Relaxed structures from a DFT study of these cases:
- bis(ethylbenzene)molybdenum adsorbed on a full inhibitor layer of butanal (bound by butanal → C4H7O* + ½ H2; 4.0 per nm²) on bare W(110)
- the reaction [C4H7O]* + Mo(PhEt)2 → [C4H7O]Mo(PhEt)* + PhEt (Mo(PhEt)2 = bis(ethylbenzene)molybdenum) at a full inhibitor layer of butanal (bound by butanal → C4H7O* + ½ H2; 4.0 per nm²) on bare W(110)
- the reaction Mo(PhEt)2 → C16H19Mo* + H* (by C-H scission; Mo(PhEt)2 = bis(ethylbenzene)molybdenum) at a full inhibitor layer of butanal (bound by butanal → C4H7O* + ½ H2; 4.0 per nm²) on bare W(110)
- bis(ethylbenzene)molybdenum adsorbed on a full inhibitor layer of butanal (bound by butanal → C4H7O* + ½ H2; 4.0 per nm²), less one molecule per cell, on bare W(110)
- the reaction Mo(PhEt)2 → C16H19Mo* + H* (by C-H scission; Mo(PhEt)2 = bis(ethylbenzene)molybdenum) at a full inhibitor layer of butanal (bound by butanal → C4H7O* + ½ H2; 4.0 per nm²), less one molecule per cell, on bare W(110)
- the reaction [C4H7O]* + Mo(PhEt)2 → [C4H7O]Mo(PhEt)* + PhEt (Mo(PhEt)2 = bis(ethylbenzene)molybdenum) at a full inhibitor layer of butanal (bound by butanal → C4H7O* + ½ H2; 4.0 per nm²), less one molecule per cell, on bare W(110)

They can include metastable forms and reference structures, such as a clean host or a free molecule. Learned potentials proposed many of the starting structures, and made any amorphous part.

A slab (C40H62MoO6W84), relaxed in r2SCAN+rVV10 with the first 42 atoms held:
193
Lattice="12.9382 0 0 -5.9863 11.47 0 0 0 32.5" pbc="T T F"
W 3.862 0.273 6
W 11.586 0.819 6
W 6.373 1.365 6
W 1.159 1.912 6
W 8.883 2.458 6
W 3.669 3.004 6
W -1.545 3.55 6
W 6.179 4.096 6
W 0.965 4.643 6
W 8.69 5.189 6
W 3.476 5.735 6
W -1.738 6.281 6
W 5.986 6.827 6
W 0.772 7.374 6
W 8.497 7.92 6
W 3.283 8.466 6
W -1.931 9.012 6
W 5.793 9.558 6
W 0.579 10.104 6
W -4.635 10.651 6
W 3.09 11.197 6
W 0 0 8.235
W 7.724 0.546 8.235
W 2.51 1.092 8.235
W 10.235 1.639 8.235
W 5.021 2.185 8.235
W -0.193 2.731 8.235
W 7.531 3.277 8.235
W 2.317 3.823 8.235
W 10.042 4.37 8.235
W 4.828 4.916 8.235
W -0.386 5.462 8.235
W 7.338 6.008 8.235
W 2.124 6.554 8.235
W -3.09 7.101 8.235
W 4.635 7.647 8.235
W -0.579 8.193 8.235
W 7.145 8.739 8.235
W 1.931 9.285 8.235
W -3.283 9.832 8.235
W 4.441 10.378 8.235
W -0.772 10.924 8.235
W 6.371 1.356 10.407
W 8.697 5.178 10.419
W -1.932 9.005 10.412
W 3.86 0.261 10.485
W 11.581 0.826 10.47
W 1.161 1.904 10.493
W 8.873 2.459 10.47
W 3.656 3.003 10.502
W -1.546 3.56 10.464
W 6.185 4.091 10.487
W 0.964 4.651 10.466
W 3.487 5.72 10.483
W -1.741 6.296 10.474
W 5.977 6.823 10.509
W 0.769 7.382 10.452
W 8.499 7.91 10.49
W 3.279 8.473 10.47
W 5.8 9.546 10.485
W 0.57 10.109 10.476
W -4.649 10.648 10.508
W 3.088 11.201 10.454
W 12.889 0.002 12.634
W 10.227 1.647 12.566
W 5.004 2.155 12.619
W 7.539 3.26 12.564
W 2.283 3.821 12.637
W -0.38 5.458 12.562
W -3.076 7.084 12.571
W 4.588 7.645 12.634
W 1.923 9.272 12.563
W -3.312 9.794 12.648
W -0.775 10.898 12.563
W 10.002 4.354 12.732
W 7.325 5.974 12.65
W 2.115 6.59 12.748
W 7.694 0.539 12.754
W 2.503 1.075 12.809
W -0.23 2.778 12.768
W 4.814 4.891 12.833
W -0.602 8.182 12.786
W 7.134 8.719 12.827
W 4.426 10.422 12.76
C 9.42 0.44 14.427
O 1.173 0.464 14.352
O 3.493 4.215 14.388
C -1.037 4.276 14.438
O 5.794 8.099 14.359
C 1.158 8.037 14.479
H 9.963 1.42 14.639
C 4.078 1.838 14.627
C 4.467 3.25 14.618
C 6.324 5.719 14.619
C 6.751 7.122 14.608
C -4.315 9.558 14.646
C -3.862 10.95 14.605
O 8.062 0.598 14.69
H -0.54 5.254 14.719
O -0.206 8.158 14.726
H 1.684 9.015 14.7
O 10.475 4.411 14.761
H 5.211 5.755 14.755
H 2.995 1.793 14.866
C 1.91 6.859 14.941
H 7.53 9.578 14.86
C 4.161 10.74 14.95
C -0.419 3.054 15.04
H 1.72 2.933 15.32
H 1.237 6.093 15.331
H -1.091 11.398 15.28
H -1.171 2.323 15.367
H 5.154 3.548 15.4
H 7.419 7.412 15.415
H 3.434 10.034 15.358
H -3.177 11.241 15.396
H 5.956 1.291 15.488
H 7.018 3.857 15.528
H -3.575 7.684 15.455
H 3.655 7.952 15.534
H 6.232 11.156 15.507
C 4.91 0.988 15.588
H -2.484 9.032 15.605
C -3.542 8.757 15.689
C 6.976 4.931 15.751
H 8.026 5.238 15.825
H 3.758 6.225 15.785
C 0.831 3.097 15.922
C 3.087 7.081 15.869
C 5.259 11.006 15.98
H 0.962 4.097 16.347
H 11.027 0.477 16.505
H 0.843 1.046 16.615
H 5.623 8.95 16.564
Mo -1.902 4.372 16.73
H -1.99 7.259 16.765
H 7.593 0.555 17.003
C 4.47 1.118 17.045
C 0.799 2.052 17.034
H 5.187 4.916 16.994
C 5.352 9.902 17.024
C 6.241 5.202 17.065
C -4.048 9.031 17.107
H 3.452 0.751 17.194
H 0.23 6.332 17.245
H 6.26 6.271 17.301
C 2.707 7.243 17.338
H 7.89 8.617 17.259
H -4.119 10.108 17.282
H 4.488 2.166 17.359
C -1.926 6.408 17.424
H 1.958 8.027 17.474
H 4.391 9.77 17.527
H -0.118 2.124 17.624
H 5.132 0.561 17.71
H 1.648 2.18 17.709
C -0.636 5.866 17.692
H 8.861 6.162 17.721
H 2.305 6.311 17.745
H 6.096 10.147 17.786
C 8.043 0.153 17.903
H 9.628 1.603 17.945
H 6.673 4.663 17.905
C 9.845 5.765 17.938
H 3.579 7.516 17.938
H -3.388 8.612 17.867
H 0.611 10.05 18.132
C 9.196 0.728 18.423
H 8.069 3.563 18.544
C -0.509 4.678 18.459
C 1.511 10.508 18.529
H 0.463 4.224 18.599
C 9.97 4.563 18.699
C -1.668 4.034 18.951
C 8.765 3.903 19.316
C 9.805 0.186 19.547
H -1.581 3.094 19.482
C 2.122 9.968 19.654
H 9.087 2.999 19.835
H 7.683 5.73 19.811
H 10.716 0.631 19.939
H 1.697 9.088 20.129
H 5.717 9.204 20.186
C 3.289 10.528 20.175
C 8.049 4.826 20.301
H 4.428 8.01 20.319
H 7.194 4.32 20.754
C 4.965 8.791 20.862
H 8.727 5.135 21.1
C 4 9.883 21.331
H 5.48 8.328 21.706
H 4.553 10.641 21.892
H 3.267 9.449 22.018

A slab (C40H62MoO6W84, net moment 1 μB), relaxed in r2SCAN+rVV10 with the first 42 atoms held:
193
Lattice="12.9382 0 0 -5.9863 11.47 0 0 0 32.5" pbc="T T F"
W 3.862 0.273 6
W 11.586 0.819 6
W 6.373 1.365 6
W 1.159 1.912 6
W 8.883 2.458 6
W 3.669 3.004 6
W -1.545 3.55 6
W 6.179 4.096 6
W 0.965 4.643 6
W 8.69 5.189 6
W 3.476 5.735 6
W -1.738 6.281 6
W 5.986 6.827 6
W 0.772 7.374 6
W 8.497 7.92 6
W 3.283 8.466 6
W -1.931 9.012 6
W 5.793 9.558 6
W 0.579 10.104 6
W -4.635 10.651 6
W 3.09 11.197 6
W 0 0 8.235
W 7.724 0.546 8.235
W 2.51 1.092 8.235
W 10.235 1.639 8.235
W 5.021 2.185 8.235
W -0.193 2.731 8.235
W 7.531 3.277 8.235
W 2.317 3.823 8.235
W 10.042 4.37 8.235
W 4.828 4.916 8.235
W -0.386 5.462 8.235
W 7.338 6.008 8.235
W 2.124 6.554 8.235
W -3.09 7.101 8.235
W 4.635 7.647 8.235
W -0.579 8.193 8.235
W 7.145 8.739 8.235
W 1.931 9.285 8.235
W -3.283 9.832 8.235
W 4.441 10.378 8.235
W -0.772 10.924 8.235
W 6.37 1.355 10.409
W 8.696 5.178 10.419
W 0.769 7.382 10.45
W -1.933 9.006 10.409
W 3.859 0.261 10.487
W 11.581 0.826 10.473
W 1.16 1.902 10.495
W 8.872 2.457 10.471
W 3.656 3.001 10.503
W -1.547 3.561 10.462
W 6.184 4.089 10.487
W 0.964 4.65 10.464
W 3.488 5.721 10.48
W -1.742 6.298 10.468
W 5.977 6.824 10.509
W 8.498 7.91 10.489
W 3.28 8.474 10.472
W 5.798 9.546 10.489
W 0.571 10.109 10.477
W -4.65 10.648 10.509
W 3.088 11.2 10.458
W -0.388 5.452 12.55
W 10.232 1.655 12.566
W 4.997 2.152 12.626
W 7.537 3.259 12.562
W 2.281 3.821 12.633
W -3.079 7.084 12.565
W 4.588 7.648 12.638
W 1.929 9.271 12.567
W -3.309 9.792 12.647
W -0.773 10.898 12.565
W 6.903 11.467 12.64
W 9.997 4.355 12.719
W 7.322 5.978 12.651
W 2.114 6.588 12.745
W 7.694 0.539 12.765
W 2.5 1.075 12.818
W -0.219 2.776 12.778
W 4.816 4.895 12.822
W -0.602 8.18 12.772
W 7.134 8.716 12.833
W 4.434 10.424 12.775
O 1.172 0.433 14.354
C 9.415 0.462 14.42
O 3.497 4.241 14.372
C -1.029 4.287 14.436
O 5.793 8.094 14.37
C 1.158 8.014 14.465
H 9.959 1.449 14.617
C 4.04 1.863 14.636
C 4.457 3.265 14.609
C 6.313 5.714 14.617
C 6.749 7.114 14.615
C -3.852 10.929 14.607
O 8.061 0.622 14.705
H -0.546 5.273 14.704
O -0.204 8.15 14.705
H 1.702 8.984 14.683
C -4.296 9.533 14.654
O 10.491 4.383 14.766
H 5.202 5.757 14.755
H 2.955 1.844 14.876
C 1.891 6.835 14.947
H 7.55 9.555 14.877
C -0.36 3.092 15.046
C 4.177 10.783 14.962
H 1.198 6.086 15.338
H 3.464 10.047 15.343
H -1.159 11.433 15.331
H -1.08 2.331 15.391
H 1.767 3.383 15.388
H 5.145 3.556 15.392
H 7.42 7.399 15.422
H -3.169 11.232 15.398
H 5.928 1.3 15.47
H 7.014 3.831 15.469
H -3.526 7.661 15.48
C 4.878 1.027 15.606
H -2.454 9.024 15.594
H 6.173 11.388 15.616
C 6.965 4.898 15.728
H 3.777 6.229 15.736
H 3.576 7.963 15.663
C -3.506 8.739 15.697
H 8.012 5.209 15.804
C 3.055 7.031 15.901
C 0.855 3.256 15.968
H 0.612 10.276 15.979
C 5.209 11.105 16.047
H 1.321 1.187 16.425
H 0.767 4.192 16.54
H 5.74 9.058 16.524
H 10.853 0.519 16.612
Mo -1.891 4.182 16.74
C 1.027 2.097 16.943
H 5.164 4.889 16.956
C 5.394 9.959 17.034
C 0.705 10.079 17.039
C 4.492 1.212 17.073
C 6.229 5.117 17.054
H -0.999 8.787 17.118
C -4.005 9.031 17.115
H -4.158 10.106 17.248
H 2.439 11.308 17.241
H 3.516 0.777 17.295
H 4.444 2.276 17.327
H 7.976 8.543 17.311
H 6.297 6.165 17.363
C 2.661 7 17.376
H 0.095 1.881 17.469
H 4.446 9.713 17.522
H 7.957 2.806 17.62
H 2.229 6.027 17.633
H -2.467 6.923 17.61
H 1.93 7.771 17.618
H 5.225 0.739 17.727
H 1.791 2.332 17.686
C -0.209 9.259 17.69
H 8.552 5.351 17.839
H 6.118 10.219 17.809
C 1.739 10.662 17.758
H 6.621 4.497 17.86
H -3.299 8.712 17.883
C -2.304 5.922 17.976
H 3.536 7.151 18.015
C 9.541 5.02 18.115
H -0.139 6.151 18.123
H 9.063 1.647 18.314
C -0.976 5.479 18.266
C 9.759 3.64 18.423
C 8.638 2.643 18.461
C 11.092 3.225 18.746
C -0.771 4.149 18.712
H 0.239 3.791 18.858
H 11.277 2.182 18.971
C -0.086 9.022 19.053
C 1.869 10.411 19.119
H -0.798 8.375 19.557
H 2.688 10.857 19.678
H 7.063 1.933 19.774
C 7.862 2.677 19.778
C 0.962 9.586 19.785
H 7.417 3.66 19.947
H 8.522 2.466 20.622
H 1.525 7.126 20.885
H 2.986 8.109 20.939
C 1.155 9.236 21.233
C 2.001 7.97 21.389
H 0.182 9.085 21.708
H 1.64 10.067 21.753
H 2.136 7.71 22.44

A slab (C32H52MoO6W84), relaxed in r2SCAN+rVV10 with the first 42 atoms held:
175
Lattice="12.9382 0 0 -5.9863 11.47 0 0 0 32.5" pbc="T T F"
W 3.862 0.273 6
W 11.586 0.819 6
W 6.373 1.365 6
W 1.159 1.912 6
W 8.883 2.458 6
W 3.669 3.004 6
W -1.545 3.55 6
W 6.179 4.096 6
W 0.965 4.643 6
W 8.69 5.189 6
W 3.476 5.735 6
W -1.738 6.281 6
W 5.986 6.827 6
W 0.772 7.374 6
W 8.497 7.92 6
W 3.283 8.466 6
W -1.931 9.012 6
W 5.793 9.558 6
W 0.579 10.104 6
W -4.635 10.651 6
W 3.09 11.197 6
W 0 0 8.235
W 7.724 0.546 8.235
W 2.51 1.092 8.235
W 10.235 1.639 8.235
W 5.021 2.185 8.235
W -0.193 2.731 8.235
W 7.531 3.277 8.235
W 2.317 3.823 8.235
W 10.042 4.37 8.235
W 4.828 4.916 8.235
W -0.386 5.462 8.235
W 7.338 6.008 8.235
W 2.124 6.554 8.235
W -3.09 7.101 8.235
W 4.635 7.647 8.235
W -0.579 8.193 8.235
W 7.145 8.739 8.235
W 1.931 9.285 8.235
W -3.283 9.832 8.235
W 4.441 10.378 8.235
W -0.772 10.924 8.235
W 6.372 1.358 10.407
W 8.691 5.177 10.422
W 0.769 7.378 10.449
W -1.932 9.004 10.406
W 3.089 11.204 10.45
W 3.862 0.264 10.485
W 11.586 0.832 10.47
W 1.165 1.902 10.494
W 8.873 2.46 10.476
W 3.655 3.003 10.508
W -1.552 3.559 10.462
W 6.184 4.09 10.492
W 0.961 4.648 10.474
W 3.485 5.719 10.481
W -1.745 6.291 10.473
W 5.976 6.823 10.509
W 8.497 7.905 10.487
W 3.279 8.469 10.466
W 5.804 9.548 10.483
W 0.571 10.11 10.47
W -4.648 10.649 10.506
W 12.903 0.008 12.644
W 10.244 1.633 12.572
W 5.007 2.154 12.625
W 7.54 3.253 12.575
W -0.405 5.46 12.56
W -3.09 7.079 12.567
W 4.582 7.644 12.629
W 1.923 9.277 12.552
W -3.302 9.795 12.628
W -0.767 10.906 12.561
W 2.29 3.823 12.651
W 7.311 5.976 12.674
W 4.426 10.417 12.734
W 7.702 0.535 12.757
W 2.502 1.072 12.822
W -0.199 2.779 12.785
W 9.993 4.352 12.752
W 4.812 4.902 12.831
W 2.108 6.587 12.753
W -0.612 8.191 12.761
W 7.141 8.718 12.82
O 1.203 0.402 14.377
C 9.453 0.4 14.438
O 3.54 4.212 14.399
C 1.116 8.08 14.438
O 5.77 8.164 14.356
C -1.098 4.262 14.463
C 4.068 1.829 14.648
C 4.497 3.228 14.625
C 6.275 5.778 14.631
C 6.724 7.18 14.594
C -4.249 9.495 14.64
C -3.822 10.895 14.62
O 8.093 0.546 14.69
H 9.998 1.376 14.668
H -0.63 5.26 14.697
H 5.156 5.842 14.734
O -0.243 8.236 14.696
H 1.664 9.048 14.659
O 10.447 4.362 14.762
H 2.989 1.817 14.91
C 1.827 6.888 14.931
H 7.601 9.492 14.865
C 4.192 10.684 14.929
C -0.328 3.123 14.982
H -1.088 11.367 15.223
H 1.105 6.17 15.324
H -3.482 7.572 15.315
H 3.48 9.957 15.323
H 5.972 1.247 15.438
H -1.005 2.371 15.393
H 5.203 3.513 15.395
H 1.744 3.638 15.415
H 7.388 7.461 15.406
H 6.314 10.696 15.426
H -3.128 11.191 15.4
H -2.397 8.911 15.546
C 4.927 0.948 15.561
H 3.664 7.821 15.558
C -3.452 8.632 15.618
H 6.98 3.989 15.704
C 6.836 5.071 15.866
C 2.926 7.114 15.947
C 5.353 10.887 15.902
C 0.82 3.427 15.95
H 7.83 5.543 16.071
H 3.449 6.166 16.087
H 11.384 0.47 16.198
H 1.234 1.363 16.462
Mo 9.371 4.06 16.528
H 0.605 4.357 16.496
H 4.94 4.917 16.9
H 5.303 8.952 16.86
C 4.554 1.02 17.041
C 1.074 2.318 16.965
H 9.044 0.495 17.095
C 5.925 5.36 17.061
C -3.928 8.779 17.063
C 5.248 10.007 17.142
H 3.524 0.706 17.22
H 5.778 6.439 17.155
H 7.973 8.453 17.186
H 1.887 8.574 17.177
C 2.388 7.607 17.29
H 4.653 2.043 17.416
H -3.88 9.825 17.381
H 7.466 1.14 17.458
H 11.095 1.828 17.474
H 5.21 0.379 17.635
H 0.233 2.19 17.649
H 1.954 2.546 17.57
H -0.864 4.128 17.696
H 1.656 6.904 17.698
H -3.306 8.193 17.743
H 4.301 10.157 17.665
C 8.486 1.058 17.845
C 10.476 2.655 17.793
H 6.061 10.215 17.843
C -1.903 3.953 17.936
C 9.075 2.43 17.984
H 6.308 4.987 18.003
H 3.188 7.729 18.024
C 10.202 5.059 18.272
H -2.328 6.06 18.322
C 8.28 3.518 18.432
C 8.822 4.823 18.544
H 7.218 3.35 18.562
H 8.18 5.668 18.759
H 2.088 10.764 19.046
C 8.482 0.3 19.173
H 9.495 0.207 19.571
H 7.878 0.821 19.918

A slab (C32H52MoO6W84, net moment 1 μB), relaxed in r2SCAN+rVV10 with the first 42 atoms held:
175
Lattice="12.9382 0 0 -5.9863 11.47 0 0 0 32.5" pbc="T T F"
W 3.862 0.273 6
W 11.586 0.819 6
W 6.373 1.365 6
W 1.159 1.912 6
W 8.883 2.458 6
W 3.669 3.004 6
W -1.545 3.55 6
W 6.179 4.096 6
W 0.965 4.643 6
W 8.69 5.189 6
W 3.476 5.735 6
W -1.738 6.281 6
W 5.986 6.827 6
W 0.772 7.374 6
W 8.497 7.92 6
W 3.283 8.466 6
W -1.931 9.012 6
W 5.793 9.558 6
W 0.579 10.104 6
W -4.635 10.651 6
W 3.09 11.197 6
W 0 0 8.235
W 7.724 0.546 8.235
W 2.51 1.092 8.235
W 10.235 1.639 8.235
W 5.021 2.185 8.235
W -0.193 2.731 8.235
W 7.531 3.277 8.235
W 2.317 3.823 8.235
W 10.042 4.37 8.235
W 4.828 4.916 8.235
W -0.386 5.462 8.235
W 7.338 6.008 8.235
W 2.124 6.554 8.235
W -3.09 7.101 8.235
W 4.635 7.647 8.235
W -0.579 8.193 8.235
W 7.145 8.739 8.235
W 1.931 9.285 8.235
W -3.283 9.832 8.235
W 4.441 10.378 8.235
W -0.772 10.924 8.235
W 6.372 1.358 10.407
W 8.692 5.176 10.426
W 0.77 7.379 10.449
W -1.932 9.004 10.406
W 3.861 0.264 10.485
W 11.586 0.832 10.47
W 1.164 1.902 10.495
W 8.873 2.458 10.477
W 3.655 3.003 10.507
W -1.551 3.56 10.461
W 6.184 4.091 10.493
W 0.961 4.648 10.473
W 3.485 5.72 10.481
W -1.744 6.293 10.472
W 5.977 6.823 10.51
W 8.497 7.904 10.487
W 3.28 8.47 10.466
W 5.804 9.548 10.484
W 0.571 10.111 10.471
W -4.648 10.65 10.506
W 3.089 11.204 10.45
W 12.904 0.007 12.646
W 10.246 1.634 12.575
W 5.005 2.157 12.627
W 7.538 3.252 12.573
W -0.407 5.463 12.559
W -3.09 7.08 12.567
W 4.581 7.643 12.629
W 1.923 9.278 12.553
W -3.302 9.796 12.628
W -0.768 10.907 12.56
W 2.289 3.822 12.65
W 9.993 4.351 12.735
W 7.309 5.973 12.681
W 4.425 10.418 12.735
W 7.701 0.534 12.757
W 2.501 1.073 12.822
W -0.198 2.776 12.787
W 4.809 4.901 12.832
W 2.107 6.588 12.753
W -0.612 8.193 12.762
W 7.14 8.717 12.821
O 1.206 0.397 14.379
C 9.452 0.4 14.438
O 3.53 4.215 14.399
C -1.078 4.27 14.448
C 1.118 8.082 14.438
O 5.769 8.166 14.358
C 4.064 1.833 14.649
C 4.49 3.234 14.626
C 6.27 5.78 14.639
C 6.722 7.18 14.596
C -4.247 9.491 14.642
C -3.818 10.89 14.621
O 8.093 0.549 14.693
H 10 1.377 14.664
H -0.61 5.268 14.686
H 5.152 5.843 14.742
O -0.241 8.238 14.698
H 1.667 9.05 14.66
O 10.469 4.373 14.796
H 2.984 1.822 14.909
C 1.827 6.889 14.932
H 7.604 9.487 14.87
C 4.195 10.688 14.932
C -0.308 3.137 14.984
H -1.086 11.375 15.227
H 1.104 6.174 15.329
H -3.479 7.565 15.301
H 3.488 9.959 15.331
H 5.968 1.258 15.437
H -0.985 2.386 15.399
H 5.189 3.521 15.401
H 7.387 7.462 15.408
H 6.319 10.699 15.423
H -3.122 11.187 15.4
H 1.725 3.762 15.452
H -2.391 8.901 15.536
C 4.924 0.956 15.563
H 3.669 7.816 15.557
C -3.446 8.623 15.612
H 6.945 3.995 15.727
C 6.829 5.078 15.877
C 2.928 7.111 15.947
C 5.36 10.901 15.899
C 0.813 3.47 15.971
H 7.842 5.507 16.054
H 3.448 6.161 16.087
H 11.398 0.489 16.177
H 1.361 1.419 16.396
Mo 9.555 4.02 16.576
H 0.532 4.36 16.553
C 1.127 2.336 16.937
H 5.302 8.979 16.878
C 4.552 1.029 17.043
H 4.959 4.944 16.959
H 9.046 0.474 17.094
C 5.944 5.401 17.082
H 5.789 6.482 17.143
C -3.912 8.759 17.061
H 3.531 0.688 17.227
H 7.989 8.436 17.188
H 1.893 8.574 17.176
C 5.259 10.037 17.151
C 2.394 7.608 17.29
H 7.474 1.168 17.381
H 4.621 2.058 17.41
H -3.856 9.801 17.389
H 5.226 0.412 17.641
H 11.128 1.737 17.631
H 0.28 2.111 17.589
H 1.974 2.593 17.577
H 1.662 6.906 17.701
H -3.287 8.164 17.731
H 4.319 10.199 17.683
C 8.468 1.047 17.82
H 6.082 10.243 17.841
C 10.512 2.579 17.912
C 9.094 2.396 18.008
H -0.779 3.997 17.951
H 6.347 5.066 18.032
H 3.195 7.732 18.024
C -1.838 3.861 18.107
H 7.234 3.377 18.439
C 8.307 3.512 18.398
C 10.277 4.995 18.375
H -2.23 5.985 18.44
C 8.873 4.802 18.547
H 8.242 5.664 18.716
H 1.947 10.758 18.975
C 8.37 0.276 19.137
H 9.356 0.14 19.585
H 7.748 0.81 19.859

A slab (C36H55MoO5W84), relaxed in r2SCAN+rVV10 with the first 42 atoms held:
181
Lattice="12.9382 0 0 -5.9863 11.47 0 0 0 30" pbc="T T F"
W 3.862 0.273 6
W 11.586 0.819 6
W 6.373 1.365 6
W 1.159 1.912 6
W 8.883 2.458 6
W 3.669 3.004 6
W -1.545 3.55 6
W 6.179 4.096 6
W 0.965 4.643 6
W 8.69 5.189 6
W 3.476 5.735 6
W -1.738 6.281 6
W 5.986 6.827 6
W 0.772 7.374 6
W 8.497 7.92 6
W 3.283 8.466 6
W -1.931 9.012 6
W 5.793 9.558 6
W 0.579 10.104 6
W -4.635 10.651 6
W 3.09 11.197 6
W 0 0 8.235
W 7.724 0.546 8.235
W 2.51 1.092 8.235
W 10.235 1.639 8.235
W 5.021 2.185 8.235
W -0.193 2.731 8.235
W 7.531 3.277 8.235
W 2.317 3.823 8.235
W 10.042 4.37 8.235
W 4.828 4.916 8.235
W -0.386 5.462 8.235
W 7.338 6.008 8.235
W 2.124 6.554 8.235
W -3.09 7.101 8.235
W 4.635 7.647 8.235
W -0.579 8.193 8.235
W 7.145 8.739 8.235
W 1.931 9.285 8.235
W -3.283 9.832 8.235
W 4.441 10.378 8.235
W -0.772 10.924 8.235
W 6.37 1.346 10.418
W 8.699 5.177 10.414
W -1.949 9.016 10.446
W 3.862 0.274 10.476
W 11.603 0.823 10.483
W 1.172 1.908 10.467
W 8.88 2.462 10.476
W 3.663 3.018 10.496
W -1.543 3.556 10.456
W 6.185 4.085 10.485
W 0.958 4.647 10.475
W 3.482 5.727 10.492
W -1.751 6.288 10.485
W 5.966 6.815 10.501
W 0.758 7.381 10.459
W 8.495 7.901 10.481
W 3.277 8.468 10.472
W 5.801 9.54 10.477
W 0.568 10.106 10.476
W -4.647 10.651 10.487
W 3.087 11.201 10.45
W 10.245 1.639 12.561
W 5.017 2.167 12.636
W 7.542 3.257 12.573
W 2.279 3.832 12.639
W -0.385 5.44 12.575
W 7.331 5.957 12.615
W -3.098 7.13 12.608
W 1.931 9.276 12.561
W -3.312 9.814 12.609
W -0.778 10.9 12.602
W -5.978 11.454 12.637
W 2.534 1.079 12.692
W 4.603 7.66 12.664
W 7.103 8.752 12.725
W 4.418 10.403 12.738
W 7.703 0.535 12.765
W -0.179 2.709 12.799
W 10.023 4.363 12.771
W 4.821 4.888 12.828
W 2.107 6.593 12.751
W -0.621 8.158 12.802
C 9.46 0.434 14.434
O 3.455 4.238 14.378
O 5.99 8.076 14.358
C -1.156 4.245 14.463
C 1.21 8.074 14.47
H 9.985 1.423 14.642
C 3.969 1.824 14.591
C 4.366 3.227 14.632
C 6.382 5.675 14.638
C 6.888 7.044 14.623
H -0.292 10.854 14.65
O 8.102 0.552 14.706
H 2.842 1.716 14.706
O 10.42 4.402 14.707
H -0.596 5.208 14.692
O -0.151 8.165 14.724
H 1.717 9.077 14.659
H 5.281 5.722 14.818
C 4.235 10.739 14.918
C -0.472 3.039 14.968
C 1.983 6.93 14.966
H -2.046 10.541 15.075
H 3.888 7.879 15.185
H 12.101 0.251 15.318
H 7.062 3.705 15.262
H -1.213 2.355 15.388
H 5.05 3.497 15.429
H 1.333 6.192 15.444
H 7.64 7.324 15.356
H 3.561 10.021 15.389
C -1.118 11.019 15.393
H 1.362 3.994 15.572
C 7.099 4.749 15.614
H 8.16 5.01 15.615
H -2.384 6.92 15.641
C 4.705 1.021 15.666
H 5.704 1.457 15.783
C 3.247 7.205 15.76
C 5.424 11.022 15.817
C 0.668 3.237 15.949
H 3.792 6.262 15.852
H 1.245 2.307 16.014
H 5.985 10.092 15.955
H -3.317 9.166 16.108
H -0.744 10.458 16.249
H -4.586 11.009 16.413
C -2.96 7.084 16.549
H 4.183 1.169 16.621
C -3.484 8.373 16.827
H 10.388 1.039 17.03
C 6.535 4.851 17.03
H 5.478 4.574 17.068
H 2.521 8.741 17.133
C 10.976 0.127 17.166
H 10.143 5.034 17.23
C 3.091 7.808 17.155
H 0.247 8.977 17.223
C 0.167 3.627 17.339
H -0.451 4.527 17.288
H 6.619 5.875 17.399
C 9.75 6.018 17.454
H 0.427 6.541 17.548
C -4.322 11.12 17.468
H -3.236 11.187 17.537
H 4.079 8.037 17.567
H 7.079 4.2 17.719
H 4.36 10.881 17.703
H 11.829 0.372 17.802
H 1.246 0.597 17.813
H -0.451 2.832 17.767
H 2.592 7.129 17.847
H 1.178 11.113 17.87
H 0.996 3.822 18.027
C -4.211 8.627 18.016
C -0.097 8.55 18.156
H 7.017 9.864 18.169
H -1.289 11.161 18.18
C 0.015 7.149 18.342
C -4.838 9.965 18.311
Mo -2.15 7.703 18.567
C 9.044 6.26 18.655
H 6.684 1.081 18.763
C 0.74 11.461 18.809
C 8.551 7.559 18.941
C -0.657 10.877 19.023
C -0.647 9.377 19.173
H 8.899 5.457 19.368
H -4.694 10.183 19.374
C -0.457 6.549 19.532
H 1.415 11.177 19.618
H -0.404 5.474 19.654
H 8.018 7.742 19.867
H -1.117 11.314 19.913
C -1.148 8.759 20.346
C -1.067 7.353 20.527
H -1.603 9.373 21.115
H -1.465 6.897 21.425
